Relaxed structures: I4/mmm In(110) on Fm-3m SrO(100)

5 cells of In(110) on 4 of SrO(100), with [1-13] along [011]; the film is strained by −1.5% and −2.4% in the plane and +4.5% along its normal. The learned potential PET-MAD placed the film on the substrate, for up to three pairs of terminations. DFT then relaxed up to 6 Å on each side of the interface, with the rest of the substrate held and the rest of the film rigid, and the same atoms of each slab alone.

The interface (In25O28Sr28), relaxed in r2SCAN+rVV10:
81
Lattice="7.2816 0 0 0 7.2816 0 0 0 43.2" pbc="T T F"
Sr 0 0 7.579
Sr 3.64 0 7.579
O 1.819 1.816 7.65
O 5.46 1.816 7.65
Sr 0 3.641 7.579
Sr 3.64 3.641 7.579
O 1.819 5.457 7.65
O 5.46 5.457 7.65
O 3.639 0.001 10.13
O 7.28 0.001 10.13
Sr 1.821 1.822 10.129
Sr 5.462 1.822 10.129
O 3.639 3.642 10.13
O 7.28 3.642 10.13
Sr 1.821 5.463 10.129
Sr 5.462 5.463 10.129
Sr 0 0 12.71
Sr 3.641 0 12.71
O 1.82 1.82 12.71
O 5.461 1.82 12.71
Sr 0 3.641 12.71
Sr 3.641 3.641 12.71
O 1.82 5.461 12.71
O 5.461 5.461 12.71
O 0 0 15.285
O 3.641 0 15.285
Sr 1.82 1.82 15.285
Sr 5.461 1.82 15.285
O 0 3.641 15.285
O 3.641 3.641 15.285
Sr 1.82 5.461 15.285
Sr 5.461 5.461 15.285
Sr 0 0 17.859
Sr 3.641 0 17.859
O 1.82 1.82 17.859
O 5.461 1.82 17.859
Sr 0 3.641 17.859
Sr 3.641 3.641 17.859
O 1.82 5.461 17.859
O 5.461 5.461 17.859
O 7.272 0 20.443
Sr 1.815 1.812 20.411
Sr 5.469 1.815 20.44
O 3.65 3.64 20.425
Sr 1.815 5.469 20.41
Sr 5.468 5.466 20.44
O 3.652 0 20.456
O 7.275 3.641 20.456
O 1.813 1.822 22.873
Sr 3.605 3.637 22.915
O 1.826 5.472 22.869
Sr 0.03 0 23.016
O 5.458 1.808 22.978
Sr 0.052 3.644 23.044
O 5.475 5.452 22.981
Sr 3.607 7.281 23.048
In 5.347 2.164 25.417
In 5.184 5.258 25.42
In 2.285 1.986 25.693
In 2.096 5.084 25.685
In 0.015 0.005 26.383
In 3.625 3.662 28.252
In 5.043 0.846 28.412
In 6.406 5.086 28.449
In 0.742 2.251 28.48
In 2.209 6.483 28.527
In 2.717 1.163 31.05
In 5.629 2.619 31.05
In 1.26 4.075 31.05
In 4.173 5.532 31.05
In 7.086 6.988 31.05
In 4.902 0.427 33.45
In 0.533 1.884 33.45
In 3.445 3.34 33.45
In 6.358 4.796 33.45
In 1.989 6.253 33.45
In 2.717 1.161 35.862
In 5.63 2.617 35.862
In 1.261 4.073 35.862
In 4.174 5.529 35.862
In 7.086 6.986 35.862

The strained slab of I4/mmm In(110) alone (In25), relaxed in r2SCAN+rVV10:
25
Lattice="7.2816 0 0 0 7.2816 0 0 0 23.04" pbc="T T F"
In 2.875 1.372 6.418
In 5.787 2.829 6.418
In 1.418 4.285 6.418
In 4.331 5.741 6.418
In 7.244 7.198 6.418
In 5.059 0.643 8.919
In 0.691 2.1 8.919
In 3.603 3.556 8.919
In 6.516 5.012 8.919
In 2.147 6.468 8.919
In 2.876 1.374 11.519
In 5.788 2.83 11.519
In 1.419 4.287 11.519
In 4.332 5.743 11.519
In 7.245 7.199 11.519
In 5.061 0.639 13.919
In 0.692 2.095 13.919
In 3.604 3.551 13.919
In 6.517 5.008 13.919
In 2.148 6.464 13.919
In 2.876 1.372 16.331
In 5.789 2.828 16.331
In 1.42 4.285 16.331
In 4.333 5.741 16.331
In 7.245 7.197 16.331
